Relaxed point defects in Ca2Y2O5 (Cmcm)

Each is one defect in a periodic cell, named by the atoms that it adds and removes. Nearby atoms may have rearranged, and its site needn't be the most stable one. Unless it was free, the lattice is the bulk crystal's, which may come from another functional.

One interstitial H atom (Ca20HO50Y20, charge +1), loosely relaxed in r2SCAN:
91
Lattice="-8.2265 -5.5528 0 8.2265 -5.5528 0 0 0 13.9314" pbc="T T T"
Ca -4.931 -5.554 0
Ca 4.931 -5.554 0
Ca -1.641 -5.547 0.003
Ca 1.64 -5.547 0.003
O -1.635 -9.476 0.585
O 1.634 -9.477 0.585
O -3.288 -3.916 0.615
O -0.001 -3.911 0.607
O 3.287 -3.916 0.615
Y -3.289 -8.168 1.591
Y 0 -8.176 1.587
Y 3.288 -8.168 1.591
Y -1.645 -2.612 1.584
Y 1.645 -2.612 1.584
O -4.934 -6.689 2.01
O -1.643 -6.688 2.011
O 1.642 -6.688 2.011
O 4.933 -6.689 2.01
O -0.001 -1.113 1.98
O -0.001 -9.308 3.481
Ca -6.584 -5.395 3.462
Ca -3.289 -5.388 3.473
Ca 0 -5.389 3.473
Ca 3.289 -5.387 3.473
Ca 6.583 -5.395 3.462
O -4.946 -3.757 3.477
O 4.945 -3.757 3.477
O -1.644 -3.74 3.474
O 1.643 -3.74 3.474
O -4.928 -6.686 4.945
O -1.641 -6.689 4.944
O 1.643 -6.689 4.944
O 4.929 -6.686 4.945
O 0.001 -1.105 4.967
Y -3.289 -8.168 5.356
Y 0.001 -8.171 5.37
Y 3.291 -8.168 5.356
Y -1.644 -2.606 5.361
Y 1.646 -2.607 5.361
O -3.288 -3.912 6.336
O 0 -3.91 6.335
O 3.289 -3.912 6.337
O -1.628 -9.468 6.391
O 1.629 -9.469 6.391
Ca -1.638 -5.534 6.94
Ca 1.64 -5.534 6.94
Ca -4.935 -5.546 6.96
Ca 4.937 -5.546 6.96
Ca 0.001 -0.004 6.971
O -3.295 -7.167 7.586
O 0.001 -7.184 7.601
O 3.297 -7.167 7.586
O -1.64 -1.607 7.607
O 1.641 -1.607 7.607
Y -1.707 -8.42 8.536
Y 1.708 -8.42 8.536
Y -3.279 -2.947 8.545
Y 3.28 -2.947 8.545
Y 0.001 -2.932 8.555
O -4.943 -4.415 8.979
O -1.642 -4.421 8.974
O 1.644 -4.421 8.974
O 4.944 -4.414 8.979
O 0.001 -9.926 9.189
H 0.001 -9.795 10.236
O -4.879 -7.385 10.444
O 4.881 -7.385 10.443
O -1.635 -7.345 10.44
O 1.637 -7.345 10.44
Ca -3.262 -5.699 10.446
Ca 0.001 -5.705 10.436
Ca 3.264 -5.699 10.446
O 0.001 -1.79 10.441
Ca -6.472 -5.801 10.496
Ca 6.474 -5.801 10.496
O 0 -9.933 11.726
O -4.946 -4.432 11.911
O -1.649 -4.425 11.905
O 1.649 -4.425 11.905
O 4.945 -4.432 11.911
Y -1.665 -8.458 12.336
Y 1.665 -8.458 12.336
Y -3.294 -2.951 12.343
Y 3.293 -2.951 12.343
Y 0 -2.941 12.326
O -3.286 -7.181 13.299
O 0 -7.187 13.295
O 3.286 -7.181 13.299
O -1.648 -1.606 13.255
O 1.648 -1.606 13.256
Ca 0 -11.103 13.889

One interstitial H atom (Ca20HO50Y20, charge -1), loosely relaxed in r2SCAN:
91
Lattice="-8.2265 -5.5528 0 8.2265 -5.5528 0 0 0 13.9314" pbc="T T T"
Ca -0.004 -11.082 0.036
O -1.655 -9.468 0.633
O 1.648 -9.467 0.633
O -3.292 -3.92 0.585
O -0.004 -3.939 0.612
O 3.285 -3.92 0.585
Y -3.3 -8.179 1.586
Y 3.292 -8.178 1.586
Y -1.65 -2.633 1.576
Y 1.642 -2.632 1.576
Y -0.004 -8.135 1.734
O -4.962 -6.697 2.003
O 4.953 -6.697 2.003
O -1.77 -6.641 1.952
O 1.759 -6.64 1.953
O -0.005 -1.183 2
O -0.001 -9.538 3.482
H -0.01 -7.312 3.48
Ca -6.551 -5.454 3.481
Ca 6.553 -5.456 3.481
Ca -3.278 -5.416 3.482
Ca 3.281 -5.415 3.482
Ca 0.005 -5.325 3.479
O -4.937 -3.757 3.481
O 4.935 -3.758 3.481
O -1.676 -3.733 3.481
O 1.676 -3.732 3.481
O -4.962 -6.697 4.96
O 4.953 -6.697 4.959
O -1.77 -6.642 5.011
O 1.76 -6.641 5.009
O -0.005 -1.183 4.962
Y -0.003 -8.135 5.227
Y -3.3 -8.179 5.377
Y 3.292 -8.178 5.377
Y -1.65 -2.633 5.386
Y 1.642 -2.633 5.386
O -1.655 -9.467 6.33
O 1.649 -9.467 6.329
O -3.292 -3.92 6.377
O -0.004 -3.938 6.352
O 3.285 -3.92 6.377
Ca -0.004 -11.081 6.925
Ca -4.94 -5.553 6.966
Ca -1.652 -5.559 6.99
Ca 1.645 -5.559 6.989
Ca 4.933 -5.552 6.965
O -3.306 -7.177 7.628
O -0.003 -7.17 7.594
O 3.299 -7.177 7.628
O -1.647 -1.622 7.599
O 1.64 -1.623 7.599
Y -1.641 -8.486 8.54
Y 1.634 -8.486 8.54
Y -3.293 -2.937 8.567
Y -0.004 -2.922 8.561
Y 3.286 -2.937 8.567
O -0.003 -9.977 8.971
O -4.944 -4.419 8.985
O -1.643 -4.413 9
O 1.635 -4.413 9
O 4.937 -4.419 8.985
O -1.647 -7.362 10.447
O 1.641 -7.362 10.447
O -4.948 -7.342 10.447
O 4.941 -7.341 10.447
Ca -6.585 -5.701 10.447
Ca -3.292 -5.726 10.447
Ca -0.003 -5.718 10.444
Ca 3.285 -5.725 10.447
Ca 6.578 -5.701 10.446
O -0.003 -1.787 10.447
O -0.003 -9.977 11.922
O -4.945 -4.419 11.909
O -1.643 -4.413 11.894
O 1.636 -4.413 11.894
O 4.937 -4.419 11.909
Y -3.294 -2.937 12.326
Y -0.004 -2.923 12.331
Y 3.286 -2.937 12.326
Y -1.641 -8.486 12.353
Y 1.634 -8.486 12.354
O -3.306 -7.177 13.266
O -0.004 -7.173 13.303
O 3.299 -7.177 13.266
O -1.647 -1.623 13.295
O 1.64 -1.623 13.295
Ca -4.94 -5.552 13.928
Ca -1.652 -5.56 13.904
Ca 1.645 -5.56 13.904
Ca 4.933 -5.553 13.929

One interstitial H atom (Ca40HO100Y40, atomic moments summing to 0.7 μB), relaxed in r2SCAN:
181
Lattice="6.5812 11.1057 0 9.8718 -11.1057 0 1.6453 -5.5528 -13.9314" pbc="T T T"
Ca 13.168 -11.11 -13.928
Ca 1.652 -5.551 -13.913
Ca 4.937 -5.554 -13.928
O 8.23 -9.474 -13.31
O 11.525 -9.482 -13.293
O 14.814 -9.478 -13.308
O 3.293 -3.918 -13.292
O 6.583 -3.926 -13.306
O 9.871 -3.927 -13.308
O 13.16 -3.932 -13.309
O 16.457 -3.919 -13.289
O 8.232 1.621 -13.311
O 11.521 1.623 -13.311
Y 11.528 -13.722 -12.292
Y 6.583 -8.172 -12.342
Y 9.876 -8.167 -12.341
Y 13.174 -8.161 -12.347
Y 4.942 -2.616 -12.337
Y 8.226 -2.619 -12.341
Y 11.512 -2.62 -12.341
Y 14.785 -2.631 -12.348
Y 6.589 2.926 -12.34
Y 9.876 2.923 -12.343
O 9.801 -12.204 -11.941
O 13.183 -12.227 -11.914
O 4.94 -6.691 -11.915
O 8.229 -6.686 -11.916
O 11.524 -6.685 -11.916
O 14.817 -6.685 -11.917
O 6.59 -1.132 -11.914
O 9.872 -1.136 -11.917
O 13.148 -1.138 -11.916
O 8.234 4.396 -11.916
O 9.88 1.792 -10.451
H 10.644 -12.839 -10.449
Ca 8.223 -10.94 -10.449
Ca 11.578 -10.874 -10.448
O 6.581 -9.304 -10.45
O 9.881 -9.294 -10.448
O 13.206 -9.281 -10.448
Ca 3.32 -5.426 -10.45
Ca 6.594 -5.393 -10.449
Ca 9.88 -5.397 -10.449
Ca 13.17 -5.395 -10.449
Ca 16.46 -5.416 -10.449
O 1.685 -3.863 -10.449
O 4.95 -3.753 -10.449
O 8.237 -3.754 -10.45
O 11.524 -3.756 -10.45
O 14.821 -3.749 -10.449
Ca 4.961 0.155 -10.449
Ca 8.238 0.152 -10.45
Ca 11.523 0.152 -10.45
O 6.597 1.793 -10.45
O 9.801 -12.202 -8.954
O 4.94 -6.691 -8.985
O 8.231 -6.686 -8.984
O 11.525 -6.685 -8.981
O 14.816 -6.684 -8.981
O 3.31 -1.121 -8.983
O 6.589 -1.131 -8.985
O 9.872 -1.137 -8.984
O 13.149 -1.139 -8.983
O 8.233 4.397 -8.984
Y 6.584 -8.171 -8.558
Y 9.877 -8.168 -8.554
Y 1.656 -2.615 -8.605
Y 4.941 -2.616 -8.562
Y 8.225 -2.619 -8.559
Y 11.512 -2.621 -8.558
Y 6.588 2.927 -8.559
Y 9.876 2.924 -8.56
Y 13.174 -8.161 -8.548
Y 14.786 -2.631 -8.549
O 8.231 -9.474 -7.586
O 11.525 -9.481 -7.6
O 3.293 -3.917 -7.605
O 6.583 -3.926 -7.593
O 9.871 -3.927 -7.591
O 13.161 -3.932 -7.589
O 16.458 -3.919 -7.607
O 4.942 1.628 -7.588
O 8.231 1.62 -7.591
O 11.522 1.623 -7.591
Ca 4.936 -5.553 -6.971
Ca 8.227 -5.554 -6.965
Ca 11.519 -5.553 -6.962
Ca 14.819 -5.556 -6.962
Ca 3.296 -0.004 -6.967
Ca 6.585 -0.004 -6.964
Ca 9.874 -0.006 -6.963
Ca 13.166 -0.004 -6.966
Ca 8.233 5.555 -6.984
Ca 9.874 -11.101 -6.946
O 1.646 -1.628 -6.356
O 6.584 -7.181 -6.336
O 9.877 -7.182 -6.334
O 13.169 -7.18 -6.334
O 4.941 -1.63 -6.339
O 8.228 -1.632 -6.337
O 11.518 -1.633 -6.336
O 14.807 -1.631 -6.334
O 6.587 3.923 -6.34
O 9.876 3.922 -6.343
Y 8.228 -8.489 -5.365
Y 11.524 -8.491 -5.368
Y 3.29 -2.936 -5.384
Y 6.58 -2.939 -5.373
Y 9.871 -2.939 -5.37
Y 13.165 -2.938 -5.366
Y 16.459 -2.937 -5.384
Y 4.944 2.612 -5.371
Y 8.232 2.617 -5.375
Y 11.52 2.613 -5.375
O 4.934 -4.422 -4.953
O 8.23 6.682 -4.96
O 9.878 -9.971 -4.937
O 8.226 -4.424 -4.947
O 11.519 -4.423 -4.943
O 14.813 -4.421 -4.95
O 3.295 1.13 -4.945
O 6.587 1.13 -4.946
O 9.875 1.13 -4.947
O 13.166 1.13 -4.945
O 8.232 -7.355 -3.474
O 11.52 -7.358 -3.477
Ca 6.583 -5.717 -3.485
Ca 9.876 -5.715 -3.486
Ca 13.167 -5.719 -3.481
O 3.291 -1.803 -3.489
O 6.584 -1.802 -3.485
O 9.876 -1.804 -3.481
O 13.167 -1.802 -3.478
O 16.46 -1.803 -3.489
Ca 1.649 -0.16 -3.47
Ca 4.938 -0.164 -3.484
Ca 8.23 -0.162 -3.485
Ca 11.521 -0.163 -3.483
Ca 14.813 -0.162 -3.475
O 4.942 3.75 -3.484
O 8.23 3.752 -3.485
O 11.519 3.751 -3.488
Ca 6.586 5.393 -3.49
Ca 9.874 5.393 -3.492
O 9.876 -9.977 -2.004
O 4.941 -4.423 -2.022
O 8.233 -4.419 -2.022
O 11.521 -4.424 -2.016
O 3.29 1.131 -2.013
O 6.581 1.13 -2.021
O 9.874 1.131 -2.022
O 13.169 1.132 -2.015
O 4.941 6.683 -2.021
O 8.23 6.684 -2.025
Y 8.233 -8.491 -1.58
Y 11.517 -8.489 -1.58
Y 3.295 -2.938 -1.6
Y 6.584 -2.936 -1.596
Y 9.879 -2.937 -1.591
Y 13.169 -2.941 -1.593
Y 4.936 2.614 -1.594
Y 8.227 2.614 -1.598
Y 11.52 2.616 -1.6
Y 6.586 8.17 -1.598
O 6.58 -7.184 -0.631
O 9.874 -7.182 -0.609
O 1.651 -1.63 -0.629
O 4.938 -1.628 -0.632
O 8.232 -1.629 -0.628
O 11.525 -1.627 -0.627
O 14.815 -1.63 -0.628
O 3.297 3.923 -0.628
O 6.583 3.921 -0.63
O 9.873 3.92 -0.631
Ca 4.938 -5.556 -0.001
Ca 8.229 -5.549 -0.016
Ca 6.582 -0.001 -0.003
Ca 9.874 0.001 -0.004
Ca 13.173 -0.003 -0.003
Ca 4.941 5.549 -0.004
Ca 8.229 5.548 -0.008
